Relaxed surfaces of Au3Hf3Ti2Ta7 (Cmmm)

Miller indices refer to the conventional cell with roughly a = 4.7 Å, b = 50.4 Å, c = 4.7 Å. A slab's termination, or an adsorbate's site, needn't be the most stable one. Unless it was free, the lattice is the bulk crystal's, which may come from another functional.

A (010) slab (6 Au, 6 Hf, 14 Ta and 4 Ti atoms), relaxed in PBEsol:
30
Lattice="4.739 0 0 0 4.739 0 0 0 37.3664" pbc="T T F"
Au 0 0 7.447
Au 2.37 2.369 7.491
Hf 2.37 0 8.992
Hf 0 2.369 8.992
Ta 0 0 10.736
Ti 2.37 2.369 10.8
Ta 2.37 0 12.287
Ta 0 2.369 12.287
Ta 0 0 13.917
Ta 2.37 2.369 13.877
Ta 2.37 0 15.456
Ta 0 2.369 15.456
Ti 0 0 17.028
Hf 2.37 2.369 17.088
Au 2.37 0 18.683
Au 0 2.369 18.683
Ti 0 0 20.338
Hf 2.37 2.369 20.278
Ta 2.37 0 21.911
Ta 0 2.369 21.911
Ta 0 0 23.449
Ta 2.37 2.369 23.49
Ta 2.37 0 25.079
Ta 0 2.369 25.08
Ta 0 0 26.63
Ti 2.37 2.369 26.566
Hf 2.37 0 28.374
Hf 0 2.369 28.374
Au 0 0 29.92
Au 2.37 2.369 29.875
